Relaxed structures from a DFT study of the step HfCl4 → HfCl3* + Cl* on bare GaAs(110)

They can include metastable forms, forms that only their symmetry keeps from distorting, and reference structures, such as a clean host or a free molecule. Many lattices were held, and may come from another functional. Learned potentials proposed many of the starting structures, and made any amorphous part.

A slab (30 As, 4 Cl, 30 Ga and 1 Hf atoms), relaxed in r2SCAN+rVV10 with the first 24 atoms held:
65
Lattice="11.9803 0 0 0 11.2952 0 0 0 22" pbc="T T F"
As 1.997 1.584 4.75
As 5.99 1.583 4.75
As 9.984 1.584 4.75
As 1.997 7.231 4.75
As 5.99 7.231 4.75
As 9.984 7.231 4.75
Ga 0 0.397 5.421
Ga 3.993 0.396 5.421
Ga 7.987 0.396 5.421
Ga 0 6.044 5.421
Ga 3.993 6.044 5.421
Ga 7.987 6.044 5.421
Ga 1.996 2.787 6.909
Ga 5.99 2.787 6.909
Ga 9.984 2.787 6.909
Ga 1.997 8.434 6.908
Ga 5.99 8.434 6.909
Ga 9.984 8.434 6.908
As 0 4.211 6.989
As 3.993 4.21 6.989
As 7.987 4.21 6.989
As 0 9.858 6.988
As 3.993 9.858 6.988
As 7.987 9.858 6.988
Ga 3.997 0 8.985
Ga 11.977 0.005 8.981
As 1.997 1.436 8.991
As 5.995 1.428 8.982
As 9.978 1.43 8.978
Ga 4.015 5.632 9.002
Ga 7.979 5.635 8.991
Ga 11.972 5.644 8.985
As 2.004 7.058 8.965
As 5.992 7.08 8.982
As 9.977 7.071 8.984
Ga 7.987 11.284 8.989
Ga 2.002 8.524 10.931
As 0.004 4.171 10.96
As 4.005 4.224 10.991
As 7.975 4.193 10.985
As 7.975 9.844 10.985
As 4.022 9.873 10.989
As 11.956 9.869 10.971
Ga 2.037 2.769 11.088
Ga 5.971 2.76 11.071
Ga 9.966 2.761 11.064
Ga 5.988 8.394 11.076
Ga 9.972 8.427 11.05
Ga 11.817 5.965 12.534
Ga 0.004 0.362 12.608
Ga 3.984 0.373 12.625
Ga 7.979 0.384 12.557
Ga 7.947 6.014 12.564
As 2.016 7.027 12.921
Ga 4.19 5.667 12.95
As 1.986 1.594 13.24
As 5.997 1.579 13.243
As 9.976 1.578 13.223
As 9.932 7.232 13.242
As 6.009 7.251 13.243
Cl 3.939 4.497 14.789
Cl 0.026 9.932 14.938
Hf 1.89 8.538 15.02
Cl 3.814 9.835 15.03
Cl 1.763 7.162 16.838

A slab (30 As, 4 Cl, 30 Ga and 1 Hf atoms), relaxed in rev-vdW-DF2 with the first 24 atoms held:
65
Lattice="11.9803 0 0 0 11.2952 0 0 0 22" pbc="T T F"
As 1.997 1.584 4.75
As 5.99 1.583 4.75
As 9.984 1.584 4.75
As 1.997 7.231 4.75
As 5.99 7.231 4.75
As 9.984 7.231 4.75
Ga 0 0.397 5.421
Ga 3.993 0.396 5.421
Ga 7.987 0.396 5.421
Ga 0 6.044 5.421
Ga 3.993 6.044 5.421
Ga 7.987 6.044 5.421
Ga 1.996 2.787 6.909
Ga 5.99 2.787 6.909
Ga 9.984 2.787 6.909
Ga 1.997 8.434 6.908
Ga 5.99 8.434 6.909
Ga 9.984 8.434 6.908
As 0 4.211 6.989
As 3.993 4.21 6.989
As 7.987 4.21 6.989
As 0 9.858 6.988
As 3.993 9.858 6.988
As 7.987 9.858 6.988
Ga 11.977 0.002 9.014
As 5.998 1.44 9.02
As 9.975 1.442 9.016
As 1.998 1.451 9.031
Ga 4.015 5.625 9.038
Ga 7.978 5.627 9.028
Ga 11.97 5.641 9.018
As 2.005 7.07 9.003
As 5.993 7.091 9.019
As 9.975 7.083 9.021
Ga 3.997 11.293 9.02
Ga 7.988 11.274 9.025
As 0.003 4.174 11.017
Ga 2.006 8.517 11.014
As 11.956 9.88 11.039
Ga 9.965 2.746 11.145
As 4.01 4.233 11.06
As 7.973 4.2 11.051
Ga 9.977 8.413 11.13
As 7.976 9.849 11.05
As 4.03 9.89 11.059
Ga 5.972 2.743 11.153
Ga 2.042 2.76 11.171
Ga 5.989 8.377 11.157
Ga 0.011 0.377 12.709
Ga 3.992 0.387 12.741
Ga 7.982 0.379 12.676
Ga 7.944 6.014 12.682
Ga 11.801 5.951 12.651
As 2.013 7.034 13.041
Ga 4.192 5.67 13.054
As 1.989 1.632 13.379
As 6.008 1.612 13.384
As 9.979 1.607 13.357
As 6.003 7.283 13.376
As 9.927 7.263 13.378
Cl 3.956 4.435 14.881
Cl 0.019 9.908 15.09
Hf 1.89 8.514 15.171
Cl 3.83 9.803 15.178
Cl 1.772 7.079 16.959

A slab (30 As, 4 Cl, 30 Ga and 1 Hf atoms), relaxed in PBEsol with the first 24 atoms held:
65
Lattice="11.9803 0 0 0 11.2952 0 0 0 22" pbc="T T F"
As 1.997 1.584 4.75
As 5.99 1.583 4.75
As 9.984 1.584 4.75
As 1.997 7.231 4.75
As 5.99 7.231 4.75
As 9.984 7.231 4.75
Ga 0 0.397 5.421
Ga 3.993 0.396 5.421
Ga 7.987 0.396 5.421
Ga 0 6.044 5.421
Ga 3.993 6.044 5.421
Ga 7.987 6.044 5.421
Ga 1.996 2.787 6.909
Ga 5.99 2.787 6.909
Ga 9.984 2.787 6.909
Ga 1.997 8.434 6.908
Ga 5.99 8.434 6.909
Ga 9.984 8.434 6.908
As 0 4.211 6.989
As 3.993 4.21 6.989
As 7.987 4.21 6.989
As 0 9.858 6.988
As 3.993 9.858 6.988
As 7.987 9.858 6.988
Ga 3.998 0.006 8.988
Ga 11.978 0.013 8.981
As 1.998 1.445 8.996
As 5.997 1.435 8.987
As 9.977 1.437 8.983
Ga 4.014 5.634 9.004
Ga 7.979 5.636 8.997
Ga 11.971 5.649 8.986
As 2.005 7.062 8.968
As 5.992 7.083 8.984
As 9.976 7.077 8.987
Ga 7.987 11.286 8.993
Ga 2.007 8.524 10.942
As 0.007 4.173 10.962
As 4.007 4.232 10.998
As 7.977 4.198 10.996
As 7.976 9.846 10.991
As 4.029 9.879 10.995
As 11.963 9.877 10.975
Ga 2.044 2.771 11.098
Ga 5.97 2.762 11.079
Ga 9.969 2.762 11.073
Ga 5.99 8.389 11.083
Ga 9.98 8.433 11.054
Ga 7.98 0.403 12.549
Ga 11.806 5.981 12.527
Ga 0.012 0.377 12.611
Ga 3.99 0.387 12.631
Ga 7.951 6.041 12.561
As 2.019 7.026 12.937
Ga 4.198 5.673 12.961
As 9.978 1.591 13.24
As 1.992 1.616 13.263
As 6.002 1.6 13.263
As 6.01 7.27 13.265
As 9.934 7.262 13.258
Cl 3.956 4.468 14.778
Cl 0.021 9.948 14.915
Hf 1.886 8.565 15.011
Cl 3.81 9.851 14.992
Cl 1.777 7.215 16.846
